Relaxed crystal structures

Sc5As4S2 (C2/m), relaxed in r2SCAN:
{"group": "C2/m", "cell": {"a": 6.597, "b": 11.506, "c": 6.599, "beta": 110.97}, "sites": [["S", "4i", 0.24, 0, 0.7601], ["As", "8j", 0.2459, 0.3335, 0.7462], ["Sc", "2a", 0, 0, 0], ["Sc", "4g", 0, 0.3373, 0], ["Sc", "4h", 0, 0.1641, 0.5]]}

La2As3S (P21/m), relaxed in r2SCAN:
{"group": "P2_1/m", "cell": {"a": 8.338, "b": 3.975, "c": 9.026, "beta": 92.67}, "sites": [["La", "2e", 0.1389, 0.25, 0.3006], ["La", "2e", 0.6588, 0.25, 0.2699], ["S", "2e", 0.1054, 0.25, 0.6304], ["As", "2e", 0.5778, 0.25, 0.611], ["As", "2e", 0.4035, 0.25, 0.0114], ["As", "2e", 0.9043, 0.25, -0.0003]]}

Y8As9S7 (Pm), relaxed in r2SCAN:
{"group": "Pm", "cell": {"a": 7.747, "b": 7.669, "c": 8.527, "beta": 89.38}, "sites": [["Y", "1a", 0.125, 0, 0.292], ["Y", "1a", 0.6251, 0, 0.2769], ["Y", "1b", 0.125, 0.5, 0.289], ["Y", "1b", 0.625, 0.5, 0.2921], ["Y", "2c", 0.8691, 0.2536, 0.7052], ["Y", "2c", 0.3623, 0.2531, 0.7059], ["S", "1a", 0.1182, 0, 0.6242], ["As", "1a", 0.6176, 0, 0.6393], ["S", "1b", 0.1184, 0.5, 0.6191], ["S", "1b", 0.6183, 0.5, 0.6245], ["S", "2c", 0.8701, 0.248, 0.3698], ["S", "2c", 0.3745, 0.2479, 0.37], ["As", "1a", 0.3867, 0, -0.0008], ["As", "1a", 0.8905, 0, 0.0003], ["As", "1b", 0.3886, 0.5, 0.0029], ["As", "1b", 0.8887, 0.5, 0.003], ["As", "2c", 0.6021, 0.2513, -0.0084], ["As", "2c", 0.1031, 0.25, -0.0044]]}

Th2As3S (P21/m), relaxed in r2SCAN:
{"group": "P2_1/m", "cell": {"a": 8.108, "b": 4.056, "c": 8.558, "beta": 90}, "sites": [["Th", "2e", 0.1254, 0.25, 0.2793], ["Th", "2e", 0.6247, 0.25, 0.2801], ["S", "2e", 0.1213, 0.25, 0.6316], ["As", "2e", 0.6271, 0.25, 0.6335], ["As", "2e", 0.3737, 0.25, -0.0001], ["As", "2e", 0.8753, 0.25, 0.0001]]}

Th3As5S (Pmmn), relaxed in r2SCAN:
{"group": "Pmmn", "origin": 2, "cell": {"a": 4.062, "b": 12.17, "c": 8.638}, "sites": [["Th", "2a", 0.25, 0.25, 0.2192], ["Th", "4e", 0.25, 0.5836, 0.2175], ["As", "2b", 0.25, 0.75, 0.4991], ["As", "4e", 0.25, 0.0834, 0.5005], ["As", "4e", 0.25, 0.5827, 0.8674], ["S", "2a", 0.25, 0.25, 0.867]]}

Th3As5S (C2/m), relaxed in r2SCAN:
{"group": "C2/m", "cell": {"a": 17.31, "b": 5.747, "c": 8.61, "beta": 90.16}, "sites": [["Th", "4i", 0.083, 0, 0.2886], ["Th", "4i", 0.4166, 0, 0.2789], ["Th", "4i", 0.7491, 0, 0.2791], ["S", "4i", 0.0826, 0, 0.634], ["As", "4i", 0.4174, 0, 0.6305], ["As", "4i", 0.7495, 0, 0.6335], ["As", "8j", 0.1622, 0.2303, 0.0014], ["As", "4g", 0, 0.2322, 0]]}

U3As5S (Pmmn), relaxed in r2SCAN:
{"group": "Pmmn", "origin": 2, "cell": {"a": 3.939, "b": 11.986, "c": 8.275}, "sites": [["U", "2a", 0.25, 0.25, 0.2142], ["U", "4e", 0.25, 0.5865, 0.2172], ["As", "2b", 0.25, 0.75, 0.506], ["As", "4e", 0.25, 0.0829, 0.4992], ["As", "4e", 0.25, 0.5816, 0.863], ["S", "2a", 0.25, 0.25, 0.8633]]}

Th3As5S (Pmmn), relaxed in r2SCAN:
{"group": "Pmmn", "origin": 2, "cell": {"a": 4.115, "b": 12.624, "c": 8.305}, "sites": [["Th", "2a", 0.25, 0.25, 0.2518], ["Th", "4e", 0.25, 0.5878, 0.2134], ["S", "2b", 0.25, 0.75, 0.4875], ["As", "4e", 0.25, 0.0636, 0.5006], ["As", "4e", 0.25, 0.5839, 0.8486], ["As", "2a", 0.25, 0.25, 0.8786]]}

Th3As5S (P21/c), relaxed in r2SCAN:
{"group": "P2_1/c", "cell": {"a": 12.191, "b": 9.587, "c": 7.416, "beta": 90.01}, "sites": [["Th", "4e", 0.0837, 0.6512, 0.2027], ["Th", "4e", 0.4161, 0.6497, 0.2046], ["Th", "4e", 0.7502, 0.6512, 0.2026], ["As", "4e", 0.0849, 0.3381, 0.0941], ["S", "4e", 0.4184, 0.3399, 0.0762], ["As", "4e", 0.7469, 0.3395, 0.0921], ["As", "4e", 0.0821, 0.9584, 0.0879], ["As", "4e", 0.4169, 0.9592, 0.0852], ["As", "4e", 0.7511, 0.9595, 0.082]]}
